Relaxed crystal structures

CaPtGe2Te6 (R-3m), relaxed in r2SCAN:
{"group": "R-3m", "cell": {"a": 4.113, "c": 57.414}, "sites": [["Ca", "3a", 0, 0, 0], ["Pt", "3b", 0, 0, 0.5], ["Ge", "6c", 0, 0, 0.4021], ["Te", "6c", 0, 0, 0.2977], ["Te", "6c", 0, 0, 0.0957], ["Te", "6c", 0, 0, 0.1897]]}

Ca2PtZn2As3 (P63/mmc), relaxed in r2SCAN:
{"group": "P6_3/mmc", "cell": {"a": 4.178, "c": 22.393}, "sites": [["Ca", "4e", 0, 0, 0.1562], ["Pt", "2d", "1/3", "2/3", 0.75], ["Zn", "4f", "1/3", "2/3", 0.0407], ["As", "4f", "1/3", "2/3", 0.5746], ["As", "2c", "1/3", "2/3", 0.25]]}

Ca2Mg2PtAs3 (P63/mmc), relaxed in r2SCAN:
{"group": "P6_3/mmc", "cell": {"a": 4.268, "c": 22.768}, "sites": [["Ca", "4e", 0, 0, 0.1591], ["Pt", "2d", "1/3", "2/3", 0.75], ["Mg", "4f", "1/3", "2/3", 0.0416], ["As", "4f", "1/3", "2/3", 0.5787], ["As", "2c", "1/3", "2/3", 0.25]]}

Ca2PtAsTe (P63/mmc), relaxed in r2SCAN:
{"group": "P6_3/mmc", "cell": {"a": 4.267, "c": 16.095}, "sites": [["Ca", "4f", "1/3", "2/3", 0.1213], ["Pt", "2b", 0, 0, 0.25], ["As", "2d", "1/3", "2/3", 0.75], ["Te", "2a", 0, 0, 0]]}

Sr2CaPtAsTe2 (P63/mmc), relaxed in r2SCAN:
{"group": "P6_3/mmc", "cell": {"a": 4.399, "c": 24.574}, "sites": [["Ca", "2a", 0, 0, 0], ["Sr", "4f", "1/3", "2/3", 0.6607], ["Pt", "2c", "1/3", "2/3", 0.25], ["As", "2b", 0, 0, 0.25], ["Te", "4f", "1/3", "2/3", 0.076]]}

Sr2CaPtSbTe2 (P63/mmc), relaxed in r2SCAN:
{"group": "P6_3/mmc", "cell": {"a": 4.543, "c": 24.648}, "sites": [["Ca", "2a", 0, 0, 0], ["Sr", "4f", "1/3", "2/3", 0.6565], ["Pt", "2c", "1/3", "2/3", 0.25], ["Sb", "2b", 0, 0, 0.25], ["Te", "4f", "1/3", "2/3", 0.0739]]}

Sr2Ca2PtSbTe3 (P63/mmc), relaxed in r2SCAN:
{"group": "P6_3/mmc", "cell": {"a": 4.538, "c": 32.01}, "sites": [["Ca", "4f", "1/3", "2/3", 0.0572], ["Sr", "4e", 0, 0, 0.1778], ["Pt", "2d", "1/3", "2/3", 0.75], ["Sb", "2c", "1/3", "2/3", 0.25], ["Te", "2a", 0, 0, 0], ["Te", "4f", "1/3", "2/3", 0.6142]]}
